Relaxed surfaces of PtPd2B (Pnma)

Miller indices refer to the conventional cell with roughly a = 5.5 Å, b = 7.7 Å, c = 4.9 Å. A slab's termination, or an adsorbate's site, needn't be the most stable one. Unless it was free, the lattice is the bulk crystal's, which may come from another functional.

A (010) slab (8 B, 16 Pd and 8 Pt atoms), relaxed in r2SCAN:
32
Lattice="4.9254 0 0 0 5.4473 0 0 0 28.495" pbc="T T F"
Pd 0.832 1.71 7.213
Pd 1.63 4.434 7.213
B 2.223 0.642 8.459
Pt 3.238 2.519 8.48
B 0.24 3.366 8.459
Pt 4.15 5.242 8.48
Pd 0.863 1.76 9.877
Pd 1.6 4.483 9.877
Pd 3.32 0.999 10.969
Pd 4.068 3.723 10.969
Pt 0.758 0.219 12.331
B 4.676 2.111 12.324
Pt 1.704 2.943 12.331
B 2.712 4.835 12.324
Pd 3.314 0.994 13.685
Pd 4.074 3.717 13.685
Pd 0.851 1.73 14.809
Pd 1.612 4.454 14.809
B 2.213 0.613 16.171
Pt 3.221 2.505 16.164
B 0.25 3.336 16.171
Pt 4.167 5.228 16.164
Pd 0.857 1.724 17.526
Pd 1.605 4.448 17.526
Pd 3.325 0.964 18.618
Pd 4.063 3.688 18.618
Pt 0.776 0.205 20.015
B 4.686 2.082 20.036
Pt 1.687 2.929 20.015
B 2.702 4.805 20.036
Pd 3.295 1.014 21.282
Pd 4.093 3.737 21.282

A (010) slab with H added as an adsorbate (16 B, 1 H, 32 Pd and 16 Pt atoms), relaxed in r2SCAN with the first 32 atoms held:
65
Lattice="4.9254 5.4473 0 -4.9254 5.4473 0 0 0 28.495" pbc="T T F"
Pd 0.832 1.71 5.963
Pd -3.295 4.434 5.963
Pd 1.63 4.434 5.963
Pd 0.832 7.157 5.963
Pt -1.687 2.519 7.23
B 0.24 3.366 7.209
Pt -0.776 5.242 7.23
Pt 4.15 5.242 7.23
B -2.702 6.089 7.209
B 2.223 6.089 7.209
Pt -1.687 7.966 7.23
B 0.24 8.813 7.209
Pd 0.863 1.76 8.627
Pd -3.325 4.483 8.627
Pd 1.6 4.483 8.627
Pd 0.863 7.207 8.627
Pd -0.857 3.723 9.719
Pd -1.605 6.447 9.719
Pd 3.32 6.447 9.719
Pd -0.857 9.17 9.719
B -0.25 2.111 11.074
Pt 1.704 2.943 11.081
B -2.213 4.835 11.074
B 2.712 4.835 11.074
Pt -4.167 5.666 11.081
Pt 0.758 5.666 11.081
B -0.25 7.558 11.074
Pt 1.704 8.39 11.081
Pd -0.851 3.717 12.435
Pd -1.612 6.441 12.435
Pd 3.314 6.441 12.435
Pd -0.851 9.165 12.435
Pd 0.852 1.732 13.574
Pd -3.314 4.459 13.575
Pd 1.611 4.454 13.559
Pd 0.847 7.179 13.56
Pt -1.711 2.516 14.901
B 0.245 3.339 14.929
Pt -0.756 5.238 14.909
Pt 4.166 5.236 14.916
B -2.709 6.066 14.949
B 2.21 6.068 14.916
Pt -1.701 7.96 14.91
B 0.253 8.791 14.928
Pd 0.851 1.726 16.29
Pd -3.335 4.464 16.297
Pd 1.615 4.457 16.271
Pd 0.854 7.179 16.274
Pd -0.863 3.708 17.34
Pd -1.618 6.425 17.368
Pd 3.323 6.422 17.357
Pd -0.859 9.142 17.381
B -0.245 2.107 18.714
Pt 1.688 2.944 18.755
B -2.197 4.812 18.755
B 2.682 4.823 18.758
Pt 0.772 5.671 18.752
B -0.235 7.552 18.822
Pt 1.685 8.383 18.769
Pt -4.113 5.679 18.884
Pd -0.831 3.754 20
Pd -1.605 6.493 20.036
Pd 3.296 6.49 20.029
Pd -0.886 9.218 20.059
H 4.831 5.512 20.415

A (010) slab with H added as an adsorbate (16 B, 1 H, 32 Pd and 16 Pt atoms), relaxed in r2SCAN with the first 32 atoms held:
65
Lattice="4.9254 5.4473 0 -4.9254 5.4473 0 0 0 28.495" pbc="T T F"
Pd 0.832 1.71 5.963
Pd -3.295 4.434 5.963
Pd 1.63 4.434 5.963
Pd 0.832 7.157 5.963
Pt -1.687 2.519 7.23
B 0.24 3.366 7.209
Pt -0.776 5.242 7.23
Pt 4.15 5.242 7.23
B -2.702 6.089 7.209
B 2.223 6.089 7.209
Pt -1.687 7.966 7.23
B 0.24 8.813 7.209
Pd 0.863 1.76 8.627
Pd -3.325 4.483 8.627
Pd 1.6 4.483 8.627
Pd 0.863 7.207 8.627
Pd -0.857 3.723 9.719
Pd -1.605 6.447 9.719
Pd 3.32 6.447 9.719
Pd -0.857 9.17 9.719
B -0.25 2.111 11.074
Pt 1.704 2.943 11.081
B -2.213 4.835 11.074
B 2.712 4.835 11.074
Pt -4.167 5.666 11.081
Pt 0.758 5.666 11.081
B -0.25 7.558 11.074
Pt 1.704 8.39 11.081
Pd -0.851 3.717 12.435
Pd -1.612 6.441 12.435
Pd 3.314 6.441 12.435
Pd -0.851 9.165 12.435
Pd 0.85 1.733 13.565
Pd -3.313 4.456 13.561
Pd 1.611 4.455 13.572
Pd 0.849 7.174 13.558
Pt -1.713 2.51 14.913
B 0.24 3.341 14.929
Pt -0.77 5.235 14.91
Pt 4.164 5.237 14.907
B -2.724 6.067 14.928
B 2.207 6.063 14.939
Pt -1.704 7.957 14.924
B 0.248 8.792 14.903
Pd 0.854 1.735 16.277
Pd -3.331 4.452 16.273
Pd 1.602 4.453 16.279
Pd 0.827 7.186 16.269
Pd -0.865 3.698 17.369
Pd -1.616 6.407 17.394
Pd 3.301 6.433 17.355
Pd -0.869 9.157 17.388
Pt 1.668 8.398 18.748
B -0.261 2.111 18.783
Pt 1.657 2.958 18.778
B -2.256 4.827 18.817
B 2.676 4.832 18.766
Pt -4.178 5.661 18.764
Pt 0.749 5.68 18.758
B -0.265 7.568 18.818
Pd -0.864 3.795 20.03
Pd 3.274 6.49 20.009
Pd -1.668 6.592 20.065
Pd -0.841 9.216 20.095
H -1.547 8.027 21.128

A (010) slab with S added as an adsorbate (16 B, 32 Pd, 16 Pt and 1 S atoms), relaxed in r2SCAN with the first 32 atoms held:
65
Lattice="4.9254 5.4473 0 -4.9254 5.4473 0 0 0 28.495" pbc="T T F"
Pd 0.832 1.71 5.963
Pd -3.295 4.434 5.963
Pd 1.63 4.434 5.963
Pd 0.832 7.157 5.963
Pt -1.687 2.519 7.23
B 0.24 3.366 7.209
Pt -0.776 5.242 7.23
Pt 4.15 5.242 7.23
B -2.702 6.089 7.209
B 2.223 6.089 7.209
Pt -1.687 7.966 7.23
B 0.24 8.813 7.209
Pd 0.863 1.76 8.627
Pd -3.325 4.483 8.627
Pd 1.6 4.483 8.627
Pd 0.863 7.207 8.627
Pd -0.857 3.723 9.719
Pd -1.605 6.447 9.719
Pd 3.32 6.447 9.719
Pd -0.857 9.17 9.719
B -0.25 2.111 11.074
Pt 1.704 2.943 11.081
B -2.213 4.835 11.074
B 2.712 4.835 11.074
Pt -4.167 5.666 11.081
Pt 0.758 5.666 11.081
B -0.25 7.558 11.074
Pt 1.704 8.39 11.081
Pd -0.851 3.717 12.435
Pd -1.612 6.441 12.435
Pd 3.314 6.441 12.435
Pd -0.851 9.165 12.435
Pd 0.855 1.735 13.58
Pd -3.312 4.455 13.565
Pd 1.608 4.455 13.566
Pd 0.849 7.175 13.557
Pt -1.713 2.516 14.898
Pt -0.767 5.235 14.901
Pt 4.163 5.237 14.896
B 2.21 6.063 14.93
Pt -1.714 7.955 14.933
B 0.239 8.789 14.899
B 0.245 3.339 14.951
B -2.722 6.061 14.951
Pd 0.851 1.742 16.31
Pd 1.61 4.449 16.283
Pd -3.355 4.461 16.283
Pd 0.833 7.19 16.265
Pd 3.308 6.433 17.322
Pd -0.868 3.712 17.352
Pd -1.617 6.415 17.397
Pd -0.892 9.131 17.407
B -0.281 2.062 18.672
B 2.718 4.828 18.694
Pt 0.765 5.622 18.721
B -0.192 7.506 18.74
B -2.212 4.796 18.835
Pt -4.134 5.627 18.781
Pt 1.711 8.363 18.756
Pt 1.613 2.932 18.92
Pd -0.848 3.692 20.044
Pd 3.314 6.394 19.989
Pd -1.543 6.449 20.088
Pd -0.733 9.156 20.091
S 2.351 2.825 21.177

A (010) slab with S added as an adsorbate (16 B, 32 Pd, 16 Pt and 1 S atoms), relaxed in r2SCAN with the first 32 atoms held:
65
Lattice="4.9254 5.4473 0 -4.9254 5.4473 0 0 0 28.495" pbc="T T F"
Pd 0.832 1.71 5.963
Pd -3.295 4.434 5.963
Pd 1.63 4.434 5.963
Pd 0.832 7.157 5.963
Pt -1.687 2.519 7.23
B 0.24 3.366 7.209
Pt -0.776 5.242 7.23
Pt 4.15 5.242 7.23
B -2.702 6.089 7.209
B 2.223 6.089 7.209
Pt -1.687 7.966 7.23
B 0.24 8.813 7.209
Pd 0.863 1.76 8.627
Pd -3.325 4.483 8.627
Pd 1.6 4.483 8.627
Pd 0.863 7.207 8.627
Pd -0.857 3.723 9.719
Pd -1.605 6.447 9.719
Pd 3.32 6.447 9.719
Pd -0.857 9.17 9.719
B -0.25 2.111 11.074
Pt 1.704 2.943 11.081
B -2.213 4.835 11.074
B 2.712 4.835 11.074
Pt -4.167 5.666 11.081
Pt 0.758 5.666 11.081
B -0.25 7.558 11.074
Pt 1.704 8.39 11.081
Pd -0.851 3.717 12.435
Pd -1.612 6.441 12.435
Pd 3.314 6.441 12.435
Pd -0.851 9.165 12.435
Pd 0.854 1.731 13.577
Pd -3.315 4.456 13.569
Pd 1.614 4.456 13.574
Pd 0.847 7.181 13.552
Pt -1.713 2.518 14.882
B 0.246 3.34 14.94
Pt -0.751 5.246 14.904
Pt 4.174 5.238 14.911
B -2.704 6.06 14.936
B 2.218 6.064 14.924
Pt -1.705 7.954 14.915
B 0.248 8.787 14.933
Pd 0.862 1.747 16.308
Pd 1.63 4.433 16.297
Pd -3.343 4.469 16.292
Pd 0.859 7.169 16.264
Pd -0.858 3.731 17.292
Pd 3.318 6.408 17.327
Pd -1.58 6.42 17.416
Pd -0.858 9.127 17.396
B -0.203 2.084 18.459
Pt 1.713 8.351 18.748
B -2.148 4.765 18.767
B 2.77 4.802 18.789
Pt -4.086 5.592 18.816
Pt 0.818 5.664 18.792
B -0.208 7.512 18.844
Pt 1.736 2.958 18.88
Pd -0.786 3.654 19.965
Pd 3.397 6.446 20.011
Pd -1.589 6.403 20.103
Pd -0.772 9.152 20.082
S 0.865 1.608 20.762

A (031) slab (16 B, 32 Pd and 16 Pt atoms), relaxed in r2SCAN:
64
Lattice="5.4473 0 0 0 16.6477 0 0 0 22.4479" pbc="T T F"
B 0.672 0.686 7.593
Pd 1.05 5.245 7.592
B 2.052 9.01 7.593
Pd 1.674 13.569 7.592
Pd 1.68 2.497 7.718
Pt 0.204 8.106 7.697
Pd 1.044 10.821 7.718
Pt 2.52 16.43 7.697
Pd 3.756 4.46 7.937
Pd 4.415 12.784 7.937
Pd 4.423 1.74 7.98
Pt 2.963 7.207 8.029
Pd 3.748 10.063 7.98
Pt 5.208 15.531 8.029
B 4.838 6.307 8.432
B 3.333 14.631 8.432
B 2.112 4.646 9.354
B 0.612 12.97 9.354
Pt 0.206 3.732 9.831
Pt 2.518 12.056 9.831
Pd 0.927 0.86 9.856
Pd 1.797 9.183 9.856
Pd 0.972 6.45 10.027
Pd 1.751 14.774 10.027
Pd 3.694 0.192 10.197
Pd 4.477 8.515 10.197
Pt 2.92 2.898 10.267
Pd 3.701 5.805 10.315
Pt 5.251 11.222 10.267
Pd 4.47 14.129 10.315
B 4.81 2.062 10.811
B 3.361 10.386 10.811
B 2.086 0.213 11.637
B 0.638 8.536 11.637
Pd 1.746 4.793 12.133
Pd 0.978 13.117 12.133
Pt 2.527 7.701 12.181
Pt 0.197 16.024 12.181
Pd 0.97 2.083 12.251
Pd 1.753 10.407 12.251
Pd 4.475 4.149 12.421
Pd 3.696 12.473 12.421
Pd 3.65 1.415 12.592
Pt 5.242 6.866 12.617
Pd 4.521 9.739 12.592
Pt 2.929 15.19 12.617
B 3.336 5.952 13.094
B 4.835 14.276 13.094
B 0.609 4.292 14.016
B 2.115 12.616 14.016
Pt 2.485 3.391 14.419
Pt 0.239 11.715 14.419
Pd 1.7 0.535 14.468
Pd 1.692 6.138 14.511
Pd 1.024 8.859 14.468
Pd 1.032 14.462 14.511
Pd 3.767 8.101 14.73
Pd 4.404 16.425 14.73
Pt 5.243 2.492 14.751
Pt 2.928 10.816 14.751
B 3.396 1.589 14.855
Pd 4.397 5.354 14.856
B 4.775 9.913 14.855
Pd 3.774 13.677 14.856

A (031) slab with H added as an adsorbate (32 B, 1 H, 64 Pd and 32 Pt atoms), relaxed in r2SCAN with the first 64 atoms held:
129
Lattice="10.8946 0 0 0 16.6477 0 0 0 22.4479" pbc="T T F"
B 0.672 0.686 6.343
B 6.119 0.686 6.343
Pd 1.05 5.245 6.342
Pd 6.497 5.245 6.342
B 2.052 9.01 6.343
B 7.499 9.01 6.343
Pd 1.674 13.569 6.342
Pd 7.121 13.569 6.342
Pt 0.204 8.106 6.447
Pt 5.651 8.106 6.447
Pt 2.52 16.43 6.447
Pt 7.967 16.43 6.447
Pd 1.68 2.497 6.468
Pd 7.127 2.497 6.468
Pd 1.044 10.821 6.468
Pd 6.491 10.821 6.468
Pd 4.423 1.74 6.73
Pd 9.871 1.74 6.73
Pd 3.756 4.46 6.687
Pd 9.203 4.46 6.687
Pd 3.748 10.063 6.73
Pd 9.195 10.063 6.73
Pd 4.415 12.784 6.687
Pd 9.863 12.784 6.687
Pt 2.963 7.207 6.779
Pt 8.41 7.207 6.779
Pt 5.208 15.531 6.779
Pt 10.656 15.531 6.779
B 4.838 6.307 7.182
B 10.286 6.307 7.182
B 3.333 14.631 7.182
B 8.78 14.631 7.182
B 2.112 4.646 8.104
B 7.559 4.646 8.104
B 0.612 12.97 8.104
B 6.059 12.97 8.104
Pd 0.927 0.86 8.606
Pd 6.374 0.86 8.606
Pt 0.206 3.732 8.581
Pt 5.653 3.732 8.581
Pd 1.797 9.183 8.606
Pd 7.244 9.183 8.606
Pt 2.518 12.056 8.581
Pt 7.965 12.056 8.581
Pd 0.972 6.45 8.777
Pd 6.42 6.45 8.777
Pd 1.751 14.774 8.777
Pd 7.199 14.774 8.777
Pd 3.694 0.192 8.947
Pd 9.141 0.192 8.947
Pd 4.477 8.515 8.947
Pd 9.924 8.515 8.947
Pt 2.92 2.898 9.017
Pt 8.368 2.898 9.017
Pt 5.251 11.222 9.017
Pt 10.698 11.222 9.017
Pd 3.701 5.805 9.065
Pd 9.149 5.805 9.065
Pd 4.47 14.129 9.065
Pd 9.917 14.129 9.065
B 4.81 2.062 9.561
B 10.257 2.062 9.561
B 3.361 10.386 9.561
B 8.809 10.386 9.561
B 2.089 0.213 10.386
B 7.539 0.207 10.387
B 0.635 8.54 10.389
B 6.083 8.539 10.391
Pd 1.743 4.788 10.881
Pd 7.192 4.799 10.882
Pt 2.524 7.7 10.931
Pt 7.971 7.702 10.934
Pd 0.966 13.13 10.911
Pd 6.417 13.121 10.887
Pt 0.201 16.015 10.897
Pt 5.649 16.027 10.931
Pd 0.957 2.06 11.024
Pd 6.411 2.083 11.001
Pd 1.749 10.413 10.999
Pd 7.198 10.412 10.998
Pd 4.476 4.146 11.169
Pd 9.921 4.145 11.17
Pd 3.69 12.473 11.17
Pd 9.136 12.475 11.173
Pd 9.098 1.412 11.349
Pd 4.517 9.74 11.343
Pd 9.965 9.742 11.343
Pd 3.628 1.413 11.355
Pt 5.239 6.865 11.37
Pt 10.689 6.866 11.367
Pt 2.937 15.188 11.359
Pt 8.376 15.185 11.375
B 3.334 5.954 11.848
B 8.785 5.956 11.852
B 4.837 14.284 11.853
B 10.279 14.3 11.872
B 0.608 4.284 12.764
B 6.054 4.297 12.757
B 2.115 12.62 12.777
B 7.572 12.608 12.773
Pd 7.171 0.519 13.202
Pt 2.488 3.389 13.161
Pt 7.94 3.402 13.161
Pd 1.021 8.853 13.212
Pd 6.466 8.85 13.211
Pt 0.243 11.706 13.173
Pt 5.69 11.711 13.17
Pd 1.707 0.562 13.345
Pd 1.697 6.129 13.262
Pd 7.142 6.135 13.269
Pd 1.04 14.476 13.287
Pd 6.488 14.453 13.271
Pt 5.27 2.49 13.506
Pt 10.695 2.501 13.53
Pd 3.762 8.097 13.484
Pd 9.217 8.091 13.482
Pt 2.927 10.814 13.498
Pt 8.372 10.795 13.501
Pd 4.429 16.42 13.472
Pd 9.858 16.409 13.504
B 3.435 1.597 13.603
B 8.853 1.601 13.598
Pd 4.402 5.352 13.609
Pd 9.85 5.356 13.61
B 4.773 9.908 13.604
B 10.221 9.908 13.614
Pd 3.782 13.678 13.607
Pd 9.219 13.66 13.618
H 0.549 16.04 14.246

A (031) slab with H added as an adsorbate (32 B, 1 H, 64 Pd and 32 Pt atoms), relaxed in r2SCAN with the first 64 atoms held:
129
Lattice="10.8946 0 0 0 16.6477 0 0 0 22.4479" pbc="T T F"
B 0.672 0.686 6.343
B 6.119 0.686 6.343
Pd 1.05 5.245 6.342
Pd 6.497 5.245 6.342
B 2.052 9.01 6.343
B 7.499 9.01 6.343
Pd 1.674 13.569 6.342
Pd 7.121 13.569 6.342
Pt 0.204 8.106 6.447
Pt 5.651 8.106 6.447
Pt 2.52 16.43 6.447
Pt 7.967 16.43 6.447
Pd 1.68 2.497 6.468
Pd 7.127 2.497 6.468
Pd 1.044 10.821 6.468
Pd 6.491 10.821 6.468
Pd 4.423 1.74 6.73
Pd 9.871 1.74 6.73
Pd 3.756 4.46 6.687
Pd 9.203 4.46 6.687
Pd 3.748 10.063 6.73
Pd 9.195 10.063 6.73
Pd 4.415 12.784 6.687
Pd 9.863 12.784 6.687
Pt 2.963 7.207 6.779
Pt 8.41 7.207 6.779
Pt 5.208 15.531 6.779
Pt 10.656 15.531 6.779
B 4.838 6.307 7.182
B 10.286 6.307 7.182
B 3.333 14.631 7.182
B 8.78 14.631 7.182
B 2.112 4.646 8.104
B 7.559 4.646 8.104
B 0.612 12.97 8.104
B 6.059 12.97 8.104
Pd 0.927 0.86 8.606
Pd 6.374 0.86 8.606
Pt 0.206 3.732 8.581
Pt 5.653 3.732 8.581
Pd 1.797 9.183 8.606
Pd 7.244 9.183 8.606
Pt 2.518 12.056 8.581
Pt 7.965 12.056 8.581
Pd 0.972 6.45 8.777
Pd 6.42 6.45 8.777
Pd 1.751 14.774 8.777
Pd 7.199 14.774 8.777
Pd 3.694 0.192 8.947
Pd 9.141 0.192 8.947
Pd 4.477 8.515 8.947
Pd 9.924 8.515 8.947
Pt 2.92 2.898 9.017
Pt 8.368 2.898 9.017
Pt 5.251 11.222 9.017
Pt 10.698 11.222 9.017
Pd 3.701 5.805 9.065
Pd 9.149 5.805 9.065
Pd 4.47 14.129 9.065
Pd 9.917 14.129 9.065
B 4.81 2.062 9.561
B 10.257 2.062 9.561
B 3.361 10.386 9.561
B 8.809 10.386 9.561
B 2.088 0.216 10.392
B 7.535 0.214 10.389
B 0.635 8.531 10.391
B 6.083 8.545 10.393
Pd 1.74 4.812 10.903
Pd 7.197 4.804 10.895
Pt 2.531 7.703 10.908
Pt 7.977 7.702 10.931
Pd 0.978 13.123 10.885
Pd 6.424 13.127 10.888
Pt 0.199 16.026 10.929
Pt 5.648 16.028 10.933
Pd 0.969 2.096 11
Pd 6.416 2.093 11
Pd 1.756 10.406 11.007
Pd 7.194 10.413 10.998
Pd 4.478 4.16 11.186
Pd 9.916 4.152 11.172
Pd 3.698 12.471 11.171
Pd 9.143 12.476 11.173
Pd 3.65 1.42 11.342
Pd 9.093 1.42 11.344
Pd 9.974 9.74 11.341
Pt 5.248 6.866 11.358
Pt 10.706 6.86 11.388
Pd 4.503 9.723 11.361
Pt 2.931 15.189 11.37
Pt 8.38 15.191 11.372
B 3.335 5.965 11.835
B 8.788 5.97 11.865
B 4.836 14.285 11.857
B 10.287 14.287 11.861
B 0.602 4.291 12.762
B 6.048 4.3 12.805
B 2.124 12.615 12.762
B 7.565 12.619 12.763
Pd 1.695 0.53 13.209
Pd 7.142 0.536 13.215
Pt 2.469 3.383 13.181
Pt 7.923 3.393 13.176
Pd 1.022 8.868 13.236
Pd 6.479 8.858 13.207
Pt 0.246 11.721 13.169
Pt 5.689 11.715 13.171
Pd 7.129 6.142 13.275
Pd 1.719 6.164 13.31
Pd 1.035 14.459 13.274
Pd 6.481 14.459 13.275
Pt 5.233 2.487 13.496
Pt 10.68 2.489 13.503
Pd 3.786 8.09 13.538
Pd 9.204 8.103 13.484
Pt 2.932 10.823 13.516
Pt 8.379 10.82 13.498
Pd 4.403 16.418 13.485
Pd 9.849 16.422 13.483
B 3.387 1.58 13.604
B 8.837 1.585 13.609
Pd 4.358 5.363 13.624
Pd 9.851 5.354 13.612
B 4.774 9.911 13.605
B 10.225 9.915 13.594
Pd 3.776 13.679 13.613
Pd 9.222 13.676 13.616
H 3.066 6.563 14.448

A (031) slab with H added as an adsorbate (32 B, 1 H, 64 Pd and 32 Pt atoms), relaxed in r2SCAN with the first 64 atoms held:
129
Lattice="10.8946 0 0 0 16.6477 0 0 0 22.4479" pbc="T T F"
B 0.672 0.686 6.343
B 6.119 0.686 6.343
Pd 1.05 5.245 6.342
Pd 6.497 5.245 6.342
B 2.052 9.01 6.343
B 7.499 9.01 6.343
Pd 1.674 13.569 6.342
Pd 7.121 13.569 6.342
Pt 0.204 8.106 6.447
Pt 5.651 8.106 6.447
Pt 2.52 16.43 6.447
Pt 7.967 16.43 6.447
Pd 1.68 2.497 6.468
Pd 7.127 2.497 6.468
Pd 1.044 10.821 6.468
Pd 6.491 10.821 6.468
Pd 4.423 1.74 6.73
Pd 9.871 1.74 6.73
Pd 3.756 4.46 6.687
Pd 9.203 4.46 6.687
Pd 3.748 10.063 6.73
Pd 9.195 10.063 6.73
Pd 4.415 12.784 6.687
Pd 9.863 12.784 6.687
Pt 2.963 7.207 6.779
Pt 8.41 7.207 6.779
Pt 5.208 15.531 6.779
Pt 10.656 15.531 6.779
B 4.838 6.307 7.182
B 10.286 6.307 7.182
B 3.333 14.631 7.182
B 8.78 14.631 7.182
B 2.112 4.646 8.104
B 7.559 4.646 8.104
B 0.612 12.97 8.104
B 6.059 12.97 8.104
Pd 0.927 0.86 8.606
Pd 6.374 0.86 8.606
Pt 0.206 3.732 8.581
Pt 5.653 3.732 8.581
Pd 1.797 9.183 8.606
Pd 7.244 9.183 8.606
Pt 2.518 12.056 8.581
Pt 7.965 12.056 8.581
Pd 0.972 6.45 8.777
Pd 6.42 6.45 8.777
Pd 1.751 14.774 8.777
Pd 7.199 14.774 8.777
Pd 3.694 0.192 8.947
Pd 9.141 0.192 8.947
Pd 4.477 8.515 8.947
Pd 9.924 8.515 8.947
Pt 2.92 2.898 9.017
Pt 8.368 2.898 9.017
Pt 5.251 11.222 9.017
Pt 10.698 11.222 9.017
Pd 3.701 5.805 9.065
Pd 9.149 5.805 9.065
Pd 4.47 14.129 9.065
Pd 9.917 14.129 9.065
B 4.81 2.062 9.561
B 10.257 2.062 9.561
B 3.361 10.386 9.561
B 8.809 10.386 9.561
B 2.089 0.197 10.387
B 7.534 0.205 10.387
B 0.636 8.522 10.389
B 6.094 8.501 10.37
Pd 1.751 4.798 10.889
Pd 7.198 4.789 10.888
Pt 2.526 7.707 10.931
Pt 7.979 7.691 10.93
Pd 0.963 13.119 10.88
Pd 6.409 13.125 10.884
Pt 0.197 16.018 10.928
Pt 5.644 16.018 10.928
Pd 0.968 2.08 11.002
Pd 6.414 2.079 11.004
Pd 1.769 10.418 11.016
Pd 7.199 10.398 11
Pd 4.474 4.148 11.169
Pd 9.926 4.149 11.171
Pd 3.682 12.45 11.165
Pd 9.13 12.467 11.17
Pd 3.648 1.411 11.343
Pd 9.095 1.413 11.344
Pd 4.526 9.737 11.344
Pd 9.981 9.738 11.341
Pt 5.243 6.86 11.381
Pt 10.692 6.86 11.385
Pt 2.927 15.172 11.375
Pt 8.37 15.184 11.379
B 3.332 5.965 11.871
B 8.784 5.953 11.864
B 4.83 14.287 11.875
B 10.273 14.283 11.858
B 2.108 12.587 12.717
B 0.604 4.275 12.768
B 6.052 4.277 12.763
B 7.56 12.598 12.757
Pd 1.7 0.516 13.213
Pd 7.145 0.519 13.217
Pt 2.478 3.374 13.172
Pt 7.926 3.373 13.172
Pd 1.013 8.842 13.22
Pd 6.472 8.839 13.217
Pt 0.238 11.699 13.175
Pt 5.691 11.696 13.155
Pd 1.683 6.115 13.282
Pd 7.133 6.117 13.276
Pd 1.028 14.439 13.269
Pd 6.475 14.439 13.281
Pt 5.237 2.478 13.504
Pt 10.686 2.474 13.502
Pd 3.764 8.061 13.476
Pd 9.204 8.079 13.482
Pt 8.371 10.798 13.504
Pd 4.405 16.405 13.479
Pd 9.852 16.406 13.482
B 3.392 1.569 13.606
B 8.84 1.569 13.609
Pd 4.393 5.326 13.619
Pd 9.837 5.332 13.62
B 4.774 9.886 13.594
B 10.211 9.894 13.603
Pt 2.93 10.798 13.587
Pd 3.761 13.643 13.61
Pd 9.218 13.656 13.614
H 2.699 10.655 15.126

A (031) slab with S added as an adsorbate (32 B, 64 Pd, 32 Pt and 1 S atoms), relaxed in r2SCAN with the first 64 atoms held:
129
Lattice="10.8946 0 0 0 16.6477 0 0 0 22.4479" pbc="T T F"
B 0.672 0.686 6.343
B 6.119 0.686 6.343
Pd 1.05 5.245 6.342
Pd 6.497 5.245 6.342
B 2.052 9.01 6.343
B 7.499 9.01 6.343
Pd 1.674 13.569 6.342
Pd 7.121 13.569 6.342
Pt 0.204 8.106 6.447
Pt 5.651 8.106 6.447
Pt 2.52 16.43 6.447
Pt 7.967 16.43 6.447
Pd 1.68 2.497 6.468
Pd 7.127 2.497 6.468
Pd 1.044 10.821 6.468
Pd 6.491 10.821 6.468
Pd 4.423 1.74 6.73
Pd 9.871 1.74 6.73
Pd 3.756 4.46 6.687
Pd 9.203 4.46 6.687
Pd 3.748 10.063 6.73
Pd 9.195 10.063 6.73
Pd 4.415 12.784 6.687
Pd 9.863 12.784 6.687
Pt 2.963 7.207 6.779
Pt 8.41 7.207 6.779
Pt 5.208 15.531 6.779
Pt 10.656 15.531 6.779
B 4.838 6.307 7.182
B 10.286 6.307 7.182
B 3.333 14.631 7.182
B 8.78 14.631 7.182
B 2.112 4.646 8.104
B 7.559 4.646 8.104
B 0.612 12.97 8.104
B 6.059 12.97 8.104
Pd 0.927 0.86 8.606
Pd 6.374 0.86 8.606
Pt 0.206 3.732 8.581
Pt 5.653 3.732 8.581
Pd 1.797 9.183 8.606
Pd 7.244 9.183 8.606
Pt 2.518 12.056 8.581
Pt 7.965 12.056 8.581
Pd 0.972 6.45 8.777
Pd 6.42 6.45 8.777
Pd 1.751 14.774 8.777
Pd 7.199 14.774 8.777
Pd 3.694 0.192 8.947
Pd 9.141 0.192 8.947
Pd 4.477 8.515 8.947
Pd 9.924 8.515 8.947
Pt 2.92 2.898 9.017
Pt 8.368 2.898 9.017
Pt 5.251 11.222 9.017
Pt 10.698 11.222 9.017
Pd 3.701 5.805 9.065
Pd 9.149 5.805 9.065
Pd 4.47 14.129 9.065
Pd 9.917 14.129 9.065
B 4.81 2.062 9.561
B 10.257 2.062 9.561
B 3.361 10.386 9.561
B 8.809 10.386 9.561
B 2.089 0.218 10.392
B 7.535 0.22 10.394
B 0.636 8.529 10.39
B 6.088 8.529 10.384
Pd 1.744 4.791 10.903
Pd 7.195 4.803 10.891
Pt 2.528 7.7 10.916
Pt 7.983 7.701 10.927
Pd 0.986 13.118 10.874
Pd 6.432 13.128 10.877
Pt 0.201 16.021 10.929
Pt 5.65 16.029 10.933
Pd 0.971 2.085 11
Pd 6.423 2.091 10.998
Pd 1.761 10.38 11.031
Pd 7.211 10.409 10.999
Pd 4.48 4.149 11.175
Pd 9.912 4.14 11.169
Pd 3.702 12.462 11.167
Pd 9.146 12.471 11.169
Pd 3.656 1.414 11.341
Pd 9.1 1.414 11.346
Pt 10.698 6.849 11.361
Pt 5.255 6.87 11.381
Pd 4.524 9.722 11.353
Pd 9.995 9.736 11.363
Pt 2.934 15.188 11.361
Pt 8.382 15.192 11.362
B 3.354 5.953 11.806
B 4.839 14.279 11.847
B 8.787 5.966 11.861
B 10.288 14.276 11.851
B 0.596 4.246 12.736
B 6.046 4.291 12.794
B 2.115 12.625 12.757
B 7.566 12.637 12.753
Pt 0.226 11.726 13.143
Pd 1.703 0.512 13.21
Pd 7.149 0.53 13.214
Pt 2.485 3.354 13.169
Pt 7.931 3.393 13.173
Pd 6.468 8.84 13.193
Pt 5.676 11.743 13.153
Pd 1.691 6.08 13.283
Pd 7.145 6.13 13.28
Pd 1.026 14.453 13.264
Pd 6.479 14.469 13.268
Pt 5.249 2.471 13.496
Pt 10.691 2.468 13.511
Pd 9.216 8.097 13.472
Pd 1.019 8.952 13.469
Pt 8.328 10.825 13.506
Pt 2.937 10.86 13.525
Pd 4.406 16.411 13.488
Pd 9.854 16.417 13.484
B 3.399 1.572 13.621
B 8.838 1.585 13.612
Pd 9.855 5.346 13.609
Pd 4.396 5.352 13.613
Pd 3.791 8.098 13.579
B 4.786 9.936 13.574
B 10.158 9.954 13.613
Pd 3.771 13.691 13.607
Pd 9.213 13.686 13.612
S 2.058 7.57 15.004
